Relaxed structures: Fm-3m Au(111) on Fd-3m MgSc2S4(110)

11 cells of Au(111) on 1 of MgSc2S4(110), with [2-31] along [1-10]; the film is strained by +2.9% and −3.5% in the plane and +0.4% along its normal. The learned potential PET-MAD placed the film on the substrate, for up to three pairs of terminations. DFT then relaxed up to 6 Å on each side of the interface, with the rest of the substrate held and the rest of the film rigid, and the same atoms of each slab alone.

The interface (Au55Mg10S40Sc20), relaxed in r2SCAN+rVV10:
125
Lattice="7.5195 0 0 0 10.6342 0 0 0 44.8" pbc="T T F"
S 3.776 6.367 7.272
S 3.757 1.553 7.609
Sc 3.76 4.106 7.792
Mg 3.76 7.926 9.102
S 1.801 9.395 9.348
S 1.918 3.827 9.404
S 5.599 3.829 9.41
S 5.714 9.401 9.353
Sc 2.06 1.17 9.45
Sc 5.458 1.175 9.45
Mg -0.001 5.178 9.676
S 0.001 1.29 11.002
Sc 0 9.346 11.115
S 3.757 1.477 11.223
Sc 3.76 4.069 11.302
S 3.759 6.582 11.324
S 7.518 6.778 11.362
Mg 3.76 0 13.112
Mg 0 2.659 13.112
S 1.991 4.066 13.112
S 5.529 4.066 13.112
Sc 1.88 6.646 13.112
Sc 5.64 6.646 13.112
S 1.769 9.226 13.112
S 5.751 9.226 13.112
S 3.76 6.568 14.881
S 0 6.725 14.881
Sc 3.76 3.988 14.992
Sc 0 9.305 14.992
S 0 1.251 15.103
S 3.76 1.408 15.103
Sc 1.88 1.329 16.872
Sc 5.64 1.329 16.872
S 1.991 3.909 16.872
S 5.529 3.909 16.872
Mg 0 5.317 16.872
Mg 3.76 7.976 16.872
S 1.769 9.383 16.872
S 5.751 9.383 16.872
S 0 1.251 18.641
S 3.76 1.408 18.641
Sc 3.76 3.988 18.752
Sc 0 9.305 18.752
S 3.76 6.568 18.863
S 0 6.725 18.863
Mg 3.761 10.486 20.5
Mg 7.513 2.639 20.642
S 1.966 4.071 20.576
S 5.54 4.071 20.575
Sc 1.862 6.659 20.644
Sc 5.657 6.66 20.647
S 1.727 9.196 20.675
S 5.798 9.2 20.682
S 3.724 1.385 22.421
Sc 3.747 4.019 22.367
S 3.76 6.563 22.39
S 0.004 6.649 22.498
S 0.005 1.18 22.612
Sc 0.014 9.2 22.701
Sc 5.516 1.2 24.128
S 5.635 3.785 24.118
Sc 1.971 1.228 24.181
S 1.931 3.85 24.23
Mg 3.77 8.191 24.261
S 1.735 9.437 24.542
S 5.813 9.427 24.529
Mg 7.494 5.342 24.689
Sc 3.849 3.965 25.816
S 3.764 1.416 25.91
S 3.913 6.527 26.12
Au 6.165 6.262 26.907
Au 0.301 4.224 27.549
Au 7.123 1.377 27.805
Au 6.438 9.039 27.82
Au 0.98 7.127 27.909
Au 1.543 10.037 27.867
Au 4.443 0.318 28.019
Au 2.246 2.302 27.993
Au 3.657 8.196 27.951
Au 5.224 3.387 28.105
Au 2.898 5.086 28.154
Au 5.428 7.723 30.236
Au 6.091 0.017 30.302
Au 1.297 0.951 30.324
Au 7.457 5.798 30.28
Au 0.591 8.705 30.321
Au 3.35 9.677 30.309
Au 4.046 1.966 30.351
Au 6.803 2.916 30.362
Au 1.963 3.853 30.397
Au 4.758 4.939 30.352
Au 2.659 6.825 30.357
Au 3.002 0.67 32.694
Au 5.737 1.637 32.694
Au 0.951 2.604 32.694
Au 3.686 3.571 32.694
Au 6.42 4.537 32.694
Au 1.635 5.504 32.694
Au 4.369 6.471 32.694
Au 7.104 7.437 32.694
Au 2.319 8.404 32.694
Au 5.053 9.371 32.694
Au 0.268 10.338 32.694
Au 4.612 0.357 35.073
Au 7.346 1.324 35.073
Au 2.561 2.29 35.073
Au 5.295 3.257 35.073
Au 0.51 4.224 35.073
Au 3.244 5.191 35.073
Au 5.979 6.157 35.073
Au 1.194 7.124 35.073
Au 3.928 8.091 35.073
Au 6.662 9.057 35.073
Au 1.877 10.024 35.073
Au 6.224 0.038 37.512
Au 1.439 1.005 37.512
Au 4.173 1.972 37.512
Au 6.908 2.938 37.512
Au 2.122 3.905 37.512
Au 4.857 4.872 37.512
Au 0.072 5.839 37.512
Au 2.806 6.806 37.512
Au 5.54 7.772 37.512
Au 0.755 8.739 37.512
Au 3.49 9.706 37.512

The strained slab of Fm-3m Au(111) alone (Au55), relaxed in r2SCAN+rVV10:
55
Lattice="7.5195 0 0 0 10.6342 0 0 0 23.04" pbc="T T F"
Au 4.412 0.306 6.73
Au 7.147 1.272 6.73
Au 2.362 2.239 6.729
Au 5.096 3.206 6.73
Au 0.311 4.173 6.73
Au 3.045 5.139 6.729
Au 5.779 6.106 6.729
Au 0.994 7.073 6.729
Au 3.728 8.039 6.729
Au 6.462 9.006 6.729
Au 1.678 9.972 6.729
Au 1.289 0.962 9.159
Au 4.023 1.93 9.159
Au 6.758 2.897 9.159
Au 1.973 3.864 9.159
Au 4.708 4.83 9.159
Au 7.442 5.797 9.158
Au 2.657 6.764 9.159
Au 5.391 7.73 9.159
Au 0.605 8.697 9.159
Au 3.34 9.663 9.158
Au 6.074 10.63 9.159
Au 2.944 0.649 11.525
Au 5.678 1.616 11.525
Au 0.893 2.582 11.525
Au 3.627 3.549 11.525
Au 6.362 4.516 11.525
Au 1.576 5.483 11.525
Au 4.311 6.449 11.525
Au 7.045 7.416 11.525
Au 2.26 8.383 11.525
Au 4.994 9.35 11.525
Au 0.209 10.316 11.525
Au 4.553 0.336 13.904
Au 7.287 1.302 13.904
Au 2.502 2.269 13.904
Au 5.236 3.236 13.904
Au 0.451 4.202 13.904
Au 3.186 5.169 13.904
Au 5.92 6.136 13.904
Au 1.135 7.103 13.904
Au 3.869 8.069 13.904
Au 6.604 9.036 13.904
Au 1.818 10.003 13.904
Au 6.165 0.017 16.343
Au 1.38 0.984 16.343
Au 4.114 1.95 16.343
Au 6.849 2.917 16.343
Au 2.064 3.884 16.343
Au 4.798 4.851 16.343
Au 0.013 5.817 16.343
Au 2.747 6.784 16.343
Au 5.482 7.751 16.343
Au 0.696 8.718 16.343
Au 3.431 9.684 16.343
